Relaxed point defects in Pb3Pt2Sn5O20 (Cmmm)

Each is one defect in a periodic cell, named by the atoms that it adds and removes. Nearby atoms may have rearranged, and its site needn't be the most stable one. Unless it was free, the lattice is the bulk crystal's, which may come from another functional.

O in place of one Pb atom (O81Pb11Pt8Sn20, charge -2), loosely relaxed in r2SCAN:
120
Lattice="6.7456 -6.7631 0 -6.7456 -6.7631 0 0 0 -16.3154" pbc="T T T"
O -0.075 -11.379 -16.312
O 0.077 -8.922 -16.305
Pb 6.732 -6.758 -16.31
O 3.456 -5.532 -16.305
Sn -3.349 -6.763 -14.657
Sn 0.026 -3.399 -14.694
Sn 0.019 -10.163 -14.621
O 2.076 -10.213 -14.606
O -2.043 -10.097 -14.596
O -1.287 -6.886 -14.611
O 5.45 -6.894 -14.59
Sn 3.41 -6.776 -14.636
O 1.338 -6.715 -14.586
O -5.409 -6.624 -14.621
O 2.083 -3.52 -14.616
O -2.035 -3.29 -14.614
O -0.064 -11.52 -13.055
O -3.434 -8.137 -13.106
Pt -6.648 -6.798 -13.051
Pt 0 -6.784 -13.073
O -3.229 -5.407 -13.11
O -0.063 -4.747 -13.119
Pt -3.349 -3.388 -13.088
Pt 3.39 -3.398 -13.077
O 0.174 -2.064 -13.129
O 0.082 -8.827 -13.033
O 3.314 -8.106 -13.043
O 3.52 -5.457 -13.019
O 2.091 -10.217 -11.576
O -2.056 -10.063 -11.583
O -1.332 -6.79 -11.58
O -5.388 -6.626 -11.575
O 2.077 -3.461 -11.555
Sn 0.016 -3.39 -11.557
O -2.045 -3.322 -11.586
O 5.533 -7.18 -11.501
Sn -3.426 -6.767 -11.481
O 1.276 -6.627 -11.544
Sn 0.019 -10.222 -11.422
Sn 3.314 -6.789 -11.435
O 6.091 -7.323 -10.242
O -0.136 -1.972 -10.023
O -0.158 -11.381 -9.821
Pb -3.322 -10.141 -9.841
O 0.062 -8.831 -9.83
O -3.331 -8.015 -9.834
O 3.239 -8.035 -9.827
Pb -0.065 -6.715 -9.822
O -3.217 -5.51 -9.838
O 3.443 -5.524 -9.832
O -0.036 -4.496 -9.829
Pb -3.372 -3.406 -9.845
Sn -0.017 -10.193 -8.211
O 2.02 -10.199 -8.167
Sn -3.431 -6.75 -8.161
O -5.374 -6.686 -8.17
O 1.353 -6.611 -8.185
O 1.976 -3.332 -8.216
O -2.055 -10.06 -8.121
O -1.384 -6.755 -8.134
Sn 3.382 -6.774 -8.134
O -2.033 -3.301 -8.149
Sn -0.034 -3.267 -8.144
O 5.279 -7.075 -7.947
Pb 0.034 -13.485 -6.609
O -0.081 -11.346 -6.486
Pb 3.333 -10.12 -6.475
O 0.043 -8.876 -6.519
O -3.381 -7.996 -6.455
Pb 0.015 -6.747 -6.485
O -3.275 -5.48 -6.457
O 3.34 -5.478 -6.47
O -0.059 -4.606 -6.501
Pb 3.319 -3.352 -6.483
O 3.099 -8.008 -6.429
O 0.118 -2.128 -6.449
Sn -0.024 -10.116 -4.854
O -2.08 -10.067 -4.761
O 5.45 -6.813 -4.796
O -5.451 -6.669 -4.783
Sn -3.39 -6.734 -4.832
Sn 3.39 -6.743 -4.837
Sn -0.017 -3.375 -4.84
O -2.078 -3.275 -4.76
O 2.039 -10.224 -4.737
O -1.312 -6.817 -4.747
O 1.303 -6.65 -4.736
O 2.05 -3.441 -4.736
Pt -0.007 -13.51 -3.262
O -0.081 -11.474 -3.254
O 0.067 -2.024 -3.253
Pt -3.373 -10.135 -3.237
Pt 3.365 -10.13 -3.238
O 0.065 -8.788 -3.239
O -3.449 -8.097 -3.242
O 3.295 -8.095 -3.24
Pt -0.007 -6.752 -3.236
O -3.3 -5.402 -3.229
O 3.445 -5.406 -3.231
O -0.085 -4.716 -3.243
O 2.063 -10.215 -1.712
O -2.056 -10.062 -1.719
Sn 0.005 -10.146 -1.663
Sn -3.378 -6.761 -1.661
O -1.314 -6.847 -1.705
Sn 3.378 -6.76 -1.657
O 5.432 -6.834 -1.724
O -5.44 -6.676 -1.718
O 1.317 -6.683 -1.716
O 2.066 -3.456 -1.711
Sn 0.007 -3.368 -1.678
O -2.058 -3.283 -1.722
Pb -3.351 -10.149 0.001
O -3.439 -8.005 -0.001
O 3.297 -8.003 0.001
Pb 0.024 -6.781 0.001
O -3.278 -5.523 -0.007
O -0.066 -4.63 -0.028
Pb -3.362 -3.381 -0.001
O 0.096 -2.143 -0.018

O in place of one Pt atom (O81Pb12Pt7Sn20, charge -2), loosely relaxed in r2SCAN:
120
Lattice="6.7456 -6.7631 0 -6.7456 -6.7631 0 0 0 -16.3154" pbc="T T T"
O -0.077 -11.402 -16.304
O 0.02 -8.944 -16.306
O 3.308 -8.02 -16.311
Pb -6.587 -6.783 -16.254
O 3.477 -5.553 -16.264
Sn -3.361 -6.758 -14.674
O -5.309 -6.681 -14.698
Sn -0.017 -3.464 -14.74
Sn 0.001 -10.165 -14.609
O -2.085 -10.136 -14.599
O 2.076 -10.142 -14.616
O 5.418 -7.229 -14.574
Sn 3.306 -6.808 -14.615
O -1.304 -6.729 -14.613
O 1.273 -6.71 -14.61
O -2.067 -3.365 -14.619
O 2.039 -3.38 -14.629
O 5.975 -7.456 -13.312
O -0.029 -2.032 -13.233
O -0.036 -11.371 -13.063
Pt 3.365 -10.138 -13.078
O -0.011 -8.718 -13.069
O -3.315 -8.107 -13.09
Pt -0.023 -6.727 -13.072
O -3.286 -5.401 -13.08
O 3.32 -5.418 -13.097
O -0.028 -4.673 -13.083
Pt 3.344 -3.368 -13.094
O 3.252 -8.103 -13.025
O 2.064 -10.149 -11.561
O -1.327 -6.719 -11.552
O -2.076 -3.29 -11.558
O 2.008 -3.333 -11.587
Sn -0.038 -10.154 -11.507
O -2.125 -10.101 -11.549
O -5.345 -6.867 -11.485
Sn -3.403 -6.754 -11.479
O 1.273 -6.699 -11.547
Sn -0.037 -3.364 -11.485
Sn 3.324 -6.718 -11.425
O 5.235 -6.429 -11.312
Pb 0.014 -13.485 -9.995
O 0.071 -11.335 -9.809
Pb 3.335 -10.124 -9.836
O -0.02 -8.872 -9.837
O -3.252 -8.005 -9.782
O 3.255 -8.001 -9.777
Pb -0.027 -6.75 -9.822
O -3.289 -5.481 -9.796
O -0.021 -4.617 -9.818
Pb 3.329 -3.353 -9.843
O -0.054 -2.127 -9.848
O 3.107 -5.457 -9.743
O -2.027 -10.181 -8.158
Sn -0.008 -10.124 -8.163
O -5.401 -6.76 -8.182
Sn -3.389 -6.742 -8.159
O 5.384 -6.731 -8.189
O -2.034 -3.341 -8.152
Sn -0.019 -3.345 -8.172
O 2.01 -10.134 -8.122
O 1.333 -6.796 -8.117
O -1.361 -6.738 -8.119
Sn 3.368 -6.738 -8.145
O 1.997 -3.287 -8.135
Pb -0.015 -13.507 -6.532
O -0.001 -11.378 -6.481
Pb -3.362 -10.131 -6.486
Pb 3.378 -10.127 -6.475
O -0.016 -8.891 -6.471
O -3.355 -8 -6.48
O 3.385 -7.996 -6.466
Pb 0.002 -6.753 -6.468
O -3.362 -5.499 -6.475
O 3.361 -5.5 -6.462
O 0 -4.612 -6.496
O -0.018 -2.117 -6.485
Sn 0.017 -3.372 -4.853
O -2.047 -10.15 -4.761
Sn 0.012 -10.147 -4.828
O 2.071 -10.149 -4.759
O -5.437 -6.753 -4.787
Sn -3.371 -6.757 -4.841
O -1.294 -6.772 -4.751
O 1.342 -6.759 -4.762
Sn 3.4 -6.758 -4.817
O 5.452 -6.763 -4.761
O -2.047 -3.36 -4.758
O 2.076 -3.385 -4.767
O -3.359 -8.119 -3.27
O -3.337 -5.416 -3.261
O 0.016 -4.735 -3.272
O 0.038 -2.04 -3.263
O 0.01 -11.502 -3.246
Pt -3.356 -10.154 -3.247
O 0.031 -8.812 -3.232
O 3.395 -8.107 -3.227
Pt -6.721 -6.769 -3.243
Pt 0.037 -6.774 -3.246
O 3.412 -5.426 -3.219
Pt -3.358 -3.38 -3.244
O -5.386 -6.765 -1.75
O -1.279 -6.8 -1.756
O -2.05 -10.168 -1.735
O 2.067 -10.181 -1.726
Sn -3.336 -6.776 -1.685
O 1.348 -6.765 -1.718
O 5.504 -6.793 -1.665
Sn 0.017 -3.392 -1.696
O 2.083 -3.41 -1.725
O -2.046 -3.346 -1.736
Sn 0.006 -10.183 -1.648
Sn 3.432 -6.772 -1.627
O -3.261 -8.018 -0.051
O -3.222 -5.523 -0.066
O -0.002 -4.672 -0.071
Pb -3.352 -10.154 0
Pb -0.014 -6.816 -0.018
Pb -3.37 -3.402 -0.01
O 0.022 -2.182 -0.046

O in place of one Sn atom (O81Pb12Pt8Sn19, charge -2, atomic moments summing to 1.8 μB), loosely relaxed in r2SCAN:
120
Lattice="6.7456 -6.7631 0 -6.7456 -6.7631 0 0 0 -16.3154" pbc="T T T"
O -0.06 -11.316 -16.251
Pb -3.365 -10.129 -16.308
Pb 3.363 -10.125 -16.307
O -3.331 -5.509 -16.312
O 3.492 -5.513 -16.311
O 2.046 -3.493 -14.653
Sn 0.006 -3.372 -14.686
O -2.034 -3.31 -14.662
O 2.05 -10.216 -14.56
O -2.043 -10.043 -14.577
Sn 0.007 -9.97 -14.613
O 5.432 -6.914 -14.618
O -1.309 -6.818 -14.624
O -5.432 -6.735 -14.607
Sn -3.372 -6.749 -14.648
Sn 3.379 -6.749 -14.648
O 1.316 -6.628 -14.617
O -0.099 -11.63 -13.169
O 0.142 -8.642 -13.084
O -3.464 -8.107 -13.087
O 3.309 -8.115 -13.086
Pt 0.005 -6.732 -13.104
O -3.3 -5.424 -13.068
O 3.47 -5.416 -13.067
O -0.063 -4.715 -13.1
Pt -3.319 -3.386 -13.063
Pt 3.342 -3.374 -13.061
O 0.101 -2.107 -13.076
Pt -0.002 -0.107 -13.088
O -0.01 -11.044 -11.98
O -2.081 -9.991 -11.685
O 2.147 -10.203 -11.635
O 5.42 -6.929 -11.583
O -5.444 -6.761 -11.568
O -1.304 -6.769 -11.6
O 1.313 -6.622 -11.596
O -2.008 -3.326 -11.568
Sn -3.374 -6.792 -11.469
Sn 3.36 -6.785 -11.475
O 2.082 -3.482 -11.533
Sn 0.041 -3.42 -11.454
Pb -3.11 -10.175 -9.868
Pb 3.292 -10.156 -9.877
Pb -0.034 -13.458 -9.838
O -3.396 -8.025 -9.825
O 3.266 -8.011 -9.819
Pb 0.016 -6.864 -9.843
O -3.347 -5.542 -9.831
O 3.445 -5.545 -9.82
O -0.055 -4.689 -9.826
O 0.063 -2.121 -9.842
O 0.143 -8.88 -9.683
O -0.509 -11.518 -9.442
Sn -3.377 -6.789 -8.154
O 2.049 -3.471 -8.211
Sn 0.023 -3.382 -8.191
O -2.019 -3.335 -8.19
O 2.027 -10.315 -8.128
Sn -0.002 -10.119 -8.136
O 5.36 -7.079 -8.104
O -1.369 -6.767 -8.129
Sn 3.373 -6.781 -8.146
O -5.389 -6.72 -8.149
O 1.371 -6.609 -8.116
O -2.037 -9.835 -8.045
O 3.249 -8.019 -6.453
Pb -0.006 -6.753 -6.488
Pb 6.726 -6.745 -6.499
O -3.301 -5.514 -6.468
O 3.499 -5.513 -6.478
O -0.069 -4.612 -6.48
Pb -3.356 -3.387 -6.498
Pb 3.306 -3.372 -6.49
O 0.116 -2.134 -6.484
O -0.099 -11.379 -6.429
O 0.123 -8.878 -6.434
O -3.495 -7.994 -6.445
Sn -0.008 -10.125 -4.817
O -2.077 -10.033 -4.759
O -1.318 -6.832 -4.751
O -5.452 -6.657 -4.754
Sn -3.388 -6.743 -4.828
Sn 3.369 -6.75 -4.833
O 1.309 -6.632 -4.752
Sn -0.008 -3.361 -4.847
O -2.066 -3.273 -4.754
O 2.064 -10.236 -4.749
O 5.43 -6.866 -4.749
O 2.056 -3.477 -4.735
O 0.09 -2.01 -3.254
Pt -0.006 -13.505 -3.241
O -0.095 -11.469 -3.218
Pt -3.369 -10.128 -3.237
Pt 3.37 -10.126 -3.24
O 0.086 -8.777 -3.224
O -3.467 -8.089 -3.231
O 3.282 -8.089 -3.234
Pt -0.003 -6.734 -3.246
O -3.293 -5.398 -3.236
O 3.472 -5.4 -3.239
O -0.096 -4.699 -3.248
O 2.062 -10.219 -1.713
O -2.058 -10.033 -1.71
O -1.319 -6.823 -1.724
O 5.434 -6.829 -1.71
Sn -3.377 -6.741 -1.657
Sn 3.375 -6.741 -1.658
O -5.438 -6.632 -1.719
O 1.318 -6.631 -1.729
O 2.064 -3.461 -1.713
O -2.064 -3.26 -1.716
Sn 0 -3.341 -1.675
Sn 0.003 -10.125 -1.643
Pb 0.002 -13.477 -0.001
O 0.091 -8.845 -0.024
O -3.425 -7.984 -0.002
O 3.258 -7.981 -0.001
Pb 0.004 -6.714 -0.024
O -0.085 -4.596 -0.04
O 0.094 -2.108 -0.026

O in place of one Sn atom (O81Pb12Pt8Sn19, charge -1, atomic moments summing to 0.9 μB), loosely relaxed in r2SCAN:
120
Lattice="6.7456 -6.7631 0 -6.7456 -6.7631 0 0 0 -16.3154" pbc="T T T"
Pb 0.001 -13.465 -16.312
Pb -3.374 -10.135 -16.309
Pb 3.362 -10.131 -16.31
O -3.386 -7.99 -16.313
O 3.29 -7.988 -16.31
O -3.368 -5.511 -16.306
O 3.454 -5.516 -16.311
O -0.031 -11.301 -16.246
Sn -0.004 -9.921 -14.652
Sn -3.375 -6.756 -14.654
Sn 3.383 -6.749 -14.653
Sn 0 -3.359 -14.675
O 2.032 -10.184 -14.565
O -2.04 -10.099 -14.576
O 5.439 -6.857 -14.601
O -5.43 -6.77 -14.597
O -1.311 -6.753 -14.623
O 1.316 -6.629 -14.619
O -2.065 -3.351 -14.61
O 2.053 -3.438 -14.618
O -0.005 -11.621 -13.128
O 0.083 -8.637 -13.091
O -3.421 -8.114 -13.087
O 3.333 -8.115 -13.093
Pt 0.004 -6.716 -13.11
O -3.359 -5.417 -13.064
O 3.452 -5.413 -13.067
O -0.032 -4.702 -13.091
Pt -3.365 -3.386 -13.061
Pt 3.367 -3.379 -13.057
O 0.043 -2.099 -13.06
Pt 0.005 -0.099 -13.072
O 0.099 -11.016 -11.996
O 2.084 -10.06 -11.66
O -2.036 -10.038 -11.689
O 5.426 -6.898 -11.575
O -5.436 -6.792 -11.555
O -1.303 -6.72 -11.604
O 1.313 -6.635 -11.598
O -2.047 -3.382 -11.561
Sn -3.367 -6.8 -11.469
Sn 3.363 -6.781 -11.477
O 2.103 -3.443 -11.52
Sn 0.04 -3.42 -11.442
Pb -3.122 -10.179 -9.861
Pb -0.031 -13.471 -9.816
Pb 3.319 -10.167 -9.85
O -3.351 -8.03 -9.832
O 3.273 -8.029 -9.837
Pb 0.017 -6.874 -9.842
O 3.445 -5.554 -9.823
O -3.402 -5.539 -9.843
O -0.048 -4.693 -9.831
O 0.032 -2.124 -9.844
O 0.091 -8.9 -9.726
O -0.424 -11.497 -9.523
Sn 0 -10.127 -8.155
O -2.011 -3.365 -8.18
Sn 0.029 -3.392 -8.185
O 2.059 -3.447 -8.233
O 2.035 -10.279 -8.134
O 5.361 -7.058 -8.108
O -5.382 -6.787 -8.145
Sn -3.372 -6.791 -8.149
Sn 3.372 -6.788 -8.144
O -1.366 -6.72 -8.14
O 1.372 -6.626 -8.13
O -2.035 -9.894 -8.047
O 3.264 -8.024 -6.457
Pb -0.002 -6.758 -6.488
Pb 6.736 -6.757 -6.489
O -3.341 -5.521 -6.471
O 3.472 -5.519 -6.48
O -0.034 -4.62 -6.481
Pb -3.359 -3.393 -6.486
Pb 3.305 -3.38 -6.484
O 0.094 -2.143 -6.484
O -0.06 -11.388 -6.448
O 0.094 -8.884 -6.449
O -3.444 -8.004 -6.448
O -2.082 -10.078 -4.76
Sn -0.012 -10.134 -4.827
Sn -3.385 -6.753 -4.826
O -1.316 -6.797 -4.754
Sn 3.368 -6.758 -4.832
O 1.306 -6.671 -4.752
Sn -0.009 -3.371 -4.842
O 2.062 -10.205 -4.749
O 5.431 -6.833 -4.749
O -5.449 -6.705 -4.749
O 2.053 -3.444 -4.733
O -2.068 -3.315 -4.75
O 0.056 -2.014 -3.252
Pt -0.007 -13.51 -3.237
O -0.068 -11.476 -3.226
Pt -3.373 -10.135 -3.232
Pt 3.365 -10.132 -3.234
O 0.054 -8.779 -3.237
O -3.438 -8.098 -3.229
O 3.31 -8.097 -3.234
Pt -0.005 -6.737 -3.245
O -3.324 -5.403 -3.236
O 3.44 -5.406 -3.239
O -0.068 -4.701 -3.239
O 2.056 -10.189 -1.711
O -2.062 -10.076 -1.707
Sn -0.004 -10.127 -1.661
O -1.322 -6.784 -1.725
O 5.434 -6.791 -1.706
O -5.441 -6.672 -1.713
Sn -3.38 -6.746 -1.661
O 1.318 -6.663 -1.729
Sn 3.374 -6.748 -1.662
O 2.058 -3.426 -1.708
O -2.069 -3.302 -1.709
Sn -0.005 -3.333 -1.672
O 0.052 -8.822 -0.052
Pb 0.001 -6.693 -0.034
O -0.064 -4.576 -0.022
O 0.042 -2.098 -0.008

Pb in place of one O atom (O79Pb13Pt8Sn20, charge +2), loosely relaxed in r2SCAN:
120
Lattice="6.7456 -6.7631 0 -6.7456 -6.7631 0 0 0 -16.3154" pbc="T T T"
O -0.038 -4.679 -16.292
O -0.002 -2.155 -16.234
Sn -2.655 -5.716 -14.728
O -2.062 -10.278 -14.575
Sn -0.01 -10.178 -14.636
O 2.069 -10.083 -14.6
O -1.175 -6.95 -14.619
O 1.374 -6.872 -14.587
Sn 3.412 -6.683 -14.629
O 5.466 -6.685 -14.628
O -2.114 -3.7 -14.606
Sn -0.011 -3.484 -14.644
O 2.06 -3.143 -14.569
Pb -4.77 -7.62 -14.477
O 0.131 -11.522 -13.068
O -0.036 -8.851 -13.054
O 3.502 -8.07 -13.072
Pt 0.06 -6.84 -13.06
O 0.041 -4.796 -13.074
O -0.112 -2.111 -13.097
Pt 3.339 -10.073 -13.024
O -3.285 -8.166 -13.004
Pt 6.689 -6.793 -13.03
O 3.275 -5.421 -13.039
O -3.523 -5.349 -12.964
Pt 3.388 -3.417 -13.029
O -1.306 -6.732 -11.586
O -2.07 -10.278 -11.534
Sn -0.003 -10.192 -11.46
O 2.064 -9.924 -11.534
O -5.445 -6.893 -11.536
O 1.299 -6.846 -11.526
O -2.084 -3.42 -11.536
Sn -0.012 -3.417 -11.453
O 2.054 -3.329 -11.546
Sn -3.376 -6.818 -11.416
Sn 3.342 -6.772 -11.418
O 5.325 -6.546 -11.396
O 0.139 -11.402 -9.821
Pb 3.364 -10.149 -9.798
O -0.105 -8.914 -9.839
O -3.291 -8.044 -9.794
O 3.395 -8.026 -9.783
Pb -0.032 -6.786 -9.812
Pb 6.709 -6.776 -9.82
O -3.426 -5.525 -9.832
O 3.161 -5.515 -9.784
O 0.027 -4.653 -9.825
Pb 3.355 -3.411 -9.804
O -0.075 -2.154 -9.834
O -2.026 -10.258 -8.156
Sn -0.008 -10.148 -8.158
O -5.41 -6.845 -8.167
O -1.382 -6.678 -8.151
O 5.358 -6.669 -8.151
O 2.01 -10.075 -8.144
O 1.314 -6.875 -8.143
Sn -3.397 -6.766 -8.143
Sn 3.336 -6.765 -8.14
O -2.026 -3.47 -8.147
Sn -0.013 -3.386 -8.147
O 1.998 -3.282 -8.148
O 0.07 -11.393 -6.493
Pb 3.369 -10.143 -6.477
O -0.099 -8.893 -6.502
O -3.311 -8.01 -6.488
O 3.425 -8.014 -6.488
Pb -0.027 -6.756 -6.478
Pb 6.721 -6.761 -6.497
O -3.458 -5.509 -6.493
O 3.26 -5.509 -6.489
O 0.056 -4.625 -6.48
Pb 3.359 -3.378 -6.482
O -0.088 -2.129 -6.49
Sn -0.012 -10.13 -4.867
Sn 3.347 -6.764 -4.861
Sn -3.391 -6.749 -4.855
O -2.083 -10.223 -4.769
O 2.061 -10.06 -4.769
O -5.445 -6.865 -4.784
O 1.283 -6.847 -4.768
O -1.33 -6.668 -4.756
O 5.418 -6.674 -4.788
O -2.063 -3.457 -4.762
Sn -0.01 -3.37 -4.837
O 2.044 -3.283 -4.764
O 0.092 -11.495 -3.297
Pt 3.376 -10.117 -3.267
O -0.117 -8.793 -3.274
O -3.299 -8.11 -3.279
O 3.45 -8.084 -3.261
Pt -0.024 -6.762 -3.258
Pt 6.741 -6.759 -3.295
O -3.454 -5.403 -3.259
O 3.244 -5.387 -3.297
Pt 3.35 -3.372 -3.267
O 0.058 -4.725 -3.237
O -0.083 -2.03 -3.243
O -2.047 -10.267 -1.779
O 2.009 -9.975 -1.814
O 1.335 -6.865 -1.786
O -5.461 -6.843 -1.752
O 5.375 -6.609 -1.84
Sn -0.018 -10.166 -1.726
Sn -3.371 -6.784 -1.72
O -1.296 -6.705 -1.692
Sn 3.353 -6.677 -1.724
O -2.073 -3.361 -1.708
Sn -0.003 -3.388 -1.667
O 2.057 -3.314 -1.702
O -3.486 -5.367 -0.16
Pb -3.266 -10.093 -0.051
Pb 3.225 -9.943 -0.112
Pb 0.148 -6.849 -0.058
Pb 6.563 -6.736 -0.147
O 0.106 -11.395 -0.005
O -0.031 -8.97 -0.017
O -3.338 -7.95 -0.026
O 3.513 -7.88 -0.012
O 3.273 -5.464 -0.004

Pb in place of one O atom (O79Pb13Pt8Sn20, charge +4), loosely relaxed in r2SCAN:
120
Lattice="6.7456 -6.7631 0 -6.7456 -6.7631 0 0 0 -16.3154" pbc="T T T"
O 0.03 -11.331 -16.29
O 3.281 -8.03 -16.303
O -3.429 -5.557 -16.28
O 0.007 -2.143 -16.294
Sn -0.093 -9.873 -14.876
Sn -3.346 -6.862 -14.706
Sn 3.321 -6.74 -14.696
Sn 0.023 -3.487 -14.707
O -2.037 -10.287 -14.585
O -5.443 -6.843 -14.584
O -1.305 -6.758 -14.605
O 5.399 -6.784 -14.61
O 1.262 -6.699 -14.622
O -2.058 -3.38 -14.61
O 2.086 -3.424 -14.605
O 1.988 -10.21 -14.545
Pt 3.44 -10.035 -13.081
O 0.009 -8.81 -13.132
O -3.312 -8.148 -13.091
O 3.387 -8.074 -13.106
Pt 0 -6.771 -13.086
O 3.325 -5.448 -13.058
Pt 3.378 -3.427 -13.081
O 0.044 -2.237 -13.107
Pt -0.104 -0.293 -13.115
O -3.464 -5.419 -13.012
O -0.055 -4.769 -13.034
Pb 1.151 -11.665 -12.763
O -2.064 -10.249 -11.566
O 2.013 -10.022 -11.576
O -5.416 -6.898 -11.584
O 5.398 -6.872 -11.569
O 2.08 -3.359 -11.56
O -2.046 -3.284 -11.552
O -1.232 -7.09 -11.512
O 1.273 -6.899 -11.537
Sn 3.335 -6.789 -11.465
Sn -3.286 -6.944 -11.428
Sn 0.025 -3.385 -11.442
Sn -0.24 -9.513 -11.255
O 0.046 -11.234 -10.019
O -3.388 -5.551 -9.931
Pb -0.045 -13.459 -9.825
O -3.304 -8.082 -9.77
O 3.304 -8.038 -9.817
O 3.329 -5.556 -9.844
O -0.035 -4.557 -9.819
Pb -3.342 -3.403 -9.796
Pb 3.321 -3.45 -9.786
O 0.031 -2.087 -9.832
Pb 0.059 -6.605 -9.731
O 0.019 -8.706 -9.525
O -2.005 -10.258 -8.189
O 2.03 -10.244 -8.171
O -5.411 -6.681 -8.206
O 5.388 -6.701 -8.179
O -1.375 -6.602 -8.157
O -2.015 -3.358 -8.154
Sn 0.014 -10.204 -8.101
Sn 3.372 -6.782 -8.127
Sn -3.387 -6.744 -8.144
O 1.368 -6.638 -8.095
O 2.005 -3.388 -8.139
Sn -0.004 -3.312 -8.114
Pb -0.004 -13.511 -6.46
O 0.009 -11.399 -6.458
Pb -3.356 -10.156 -6.464
O -0.012 -8.888 -6.508
O -3.364 -8.018 -6.519
O 3.368 -8.027 -6.495
Pb -0.037 -6.741 -6.452
O -3.417 -5.521 -6.482
O 3.406 -5.522 -6.481
O -0.021 -4.596 -6.487
Pb -3.373 -3.395 -6.452
O -0.005 -2.094 -6.478
O -2.062 -10.143 -4.754
Sn -0.003 -10.102 -4.841
O 2.054 -10.126 -4.755
O -5.448 -6.786 -4.756
Sn -3.393 -6.781 -4.837
O -1.334 -6.756 -4.755
O 1.294 -6.764 -4.763
Sn 3.358 -6.768 -4.834
O 5.425 -6.772 -4.759
O -2.068 -3.388 -4.751
Sn -0.001 -3.374 -4.833
O 2.062 -3.36 -4.765
O 0.001 -11.497 -3.288
O -0.018 -8.778 -3.257
O 3.368 -8.124 -3.253
Pt 6.732 -6.76 -3.253
Pt -0.015 -6.739 -3.255
O -3.405 -5.421 -3.257
O 3.36 -5.423 -3.254
O -0.002 -4.71 -3.252
Pt 3.366 -3.391 -3.252
O -0.023 -2.014 -3.26
Pt 3.362 -10.154 -3.247
O -3.375 -8.122 -3.249
O -2.066 -10.186 -1.729
Sn -0.011 -10.175 -1.744
O 2.048 -10.168 -1.727
O -5.448 -6.755 -1.724
Sn -3.389 -6.768 -1.692
Sn 3.353 -6.789 -1.692
O -1.339 -6.694 -1.745
O 1.304 -6.72 -1.748
O 5.418 -6.741 -1.726
O -2.069 -3.394 -1.728
O 2.043 -3.378 -1.743
Sn -0.013 -3.334 -1.7
O -0.032 -8.798 -0.177
Pb -0.018 -6.685 -0.08
O -0.014 -4.6 -0.054
Pb 3.341 -3.421 -0.055
O -3.311 -8.05 -0.029
Pb 6.732 -6.76 -0.043
O 3.382 -5.548 -0.023
Pb -3.374 -3.407 -0.041

Pb in place of one O atom (O79Pb13Pt8Sn20, charge +3, atomic moments summing to 0.9 μB), loosely relaxed in r2SCAN:
120
Lattice="6.7456 -6.7631 0 -6.7456 -6.7631 0 0 0 -16.3154" pbc="T T T"
O 0.029 -11.331 -16.292
O -3.42 -5.552 -16.283
O 0.017 -2.152 -16.293
Sn -0.077 -9.876 -14.866
Sn -3.358 -6.861 -14.703
Sn 3.315 -6.738 -14.698
Sn 0.03 -3.497 -14.692
O -2.031 -10.264 -14.589
O 2.016 -10.151 -14.58
O -5.455 -6.819 -14.586
O -1.314 -6.778 -14.604
O 5.372 -6.803 -14.638
O 1.26 -6.715 -14.621
O -2.054 -3.383 -14.606
O 2.1 -3.449 -14.61
Pt 3.434 -10.031 -13.077
O 0.013 -8.813 -13.127
O -3.332 -8.148 -13.089
O 3.376 -8.069 -13.101
Pt -0.007 -6.786 -13.083
O 3.345 -5.446 -13.06
Pt 3.386 -3.427 -13.079
O 0.093 -2.301 -13.102
Pt -0.144 -0.292 -13.118
O -3.463 -5.418 -13.023
O -0.049 -4.806 -13.037
Pb 1.14 -11.658 -12.811
O -2.053 -10.23 -11.56
O -5.423 -6.854 -11.582
O 5.376 -6.886 -11.553
O 2.094 -3.392 -11.552
O -2.042 -3.306 -11.554
O 2.04 -9.994 -11.543
O -1.247 -7.077 -11.516
O 1.271 -6.885 -11.536
Sn 3.328 -6.78 -11.459
Sn 0.032 -3.408 -11.457
Sn -3.298 -6.93 -11.431
Sn -0.189 -9.573 -11.267
O 0.04 -11.25 -9.983
O -3.374 -5.546 -9.917
Pb -0.049 -13.471 -9.836
O -3.32 -8.073 -9.769
O 3.308 -8.025 -9.802
O 3.328 -5.544 -9.833
O -0.032 -4.567 -9.817
Pb -3.338 -3.392 -9.805
Pb 3.334 -3.439 -9.792
O 0.038 -2.1 -9.838
Pb 0.041 -6.62 -9.746
O 0.016 -8.721 -9.545
O -2.006 -10.237 -8.177
O 2.033 -10.23 -8.167
O -5.414 -6.687 -8.205
O 5.386 -6.706 -8.174
O -1.377 -6.624 -8.151
O -2.013 -3.359 -8.153
Sn 0.016 -10.206 -8.103
Sn 3.368 -6.771 -8.128
Sn -3.391 -6.739 -8.147
O 1.361 -6.648 -8.1
O 2.008 -3.389 -8.139
Sn -0.001 -3.313 -8.123
Pb -0.004 -13.513 -6.467
O 0.007 -11.4 -6.456
Pb -3.359 -10.148 -6.468
O -0.01 -8.891 -6.504
O -3.374 -8.011 -6.515
O 3.369 -8.021 -6.492
Pb -0.034 -6.742 -6.457
O -3.416 -5.515 -6.481
O 3.399 -5.515 -6.479
O -0.018 -4.596 -6.488
Pb -3.375 -3.388 -6.46
O -0.004 -2.096 -6.479
O -2.063 -10.138 -4.758
Sn -0.004 -10.106 -4.838
O 2.054 -10.126 -4.758
O -5.448 -6.786 -4.76
Sn -3.393 -6.775 -4.836
O 1.294 -6.767 -4.764
Sn 3.359 -6.763 -4.835
O 5.425 -6.767 -4.763
O -1.335 -6.749 -4.759
O -2.069 -3.383 -4.757
Sn -0.004 -3.373 -4.834
O 2.06 -3.358 -4.766
O 0.002 -11.495 -3.286
O -0.02 -8.781 -3.256
O 3.368 -8.117 -3.255
Pt 6.731 -6.761 -3.253
Pt -0.017 -6.739 -3.254
O -3.409 -5.419 -3.256
O 3.36 -5.422 -3.255
O -0.001 -4.707 -3.25
Pt 3.366 -3.386 -3.252
O -0.023 -2.018 -3.259
Pt 3.362 -10.149 -3.248
O -3.374 -8.114 -3.248
O -2.063 -10.186 -1.73
Sn -0.005 -10.173 -1.737
O 2.053 -10.163 -1.723
O -5.452 -6.753 -1.721
Sn -3.394 -6.761 -1.687
Sn 3.35 -6.783 -1.691
O -1.342 -6.697 -1.743
O 1.299 -6.723 -1.745
O 5.418 -6.746 -1.727
O -2.066 -3.389 -1.73
O 2.048 -3.371 -1.739
Sn -0.007 -3.336 -1.692
O -0.038 -8.802 -0.172
Pb -0.023 -6.691 -0.068
O -3.326 -8.046 -0.032
O 3.283 -8.022 -0.001
Pb 6.724 -6.765 -0.032
O 3.364 -5.541 -0.031
O -0.019 -4.606 -0.049
Pb -3.36 -3.398 -0.032
Pb 3.352 -3.417 -0.047
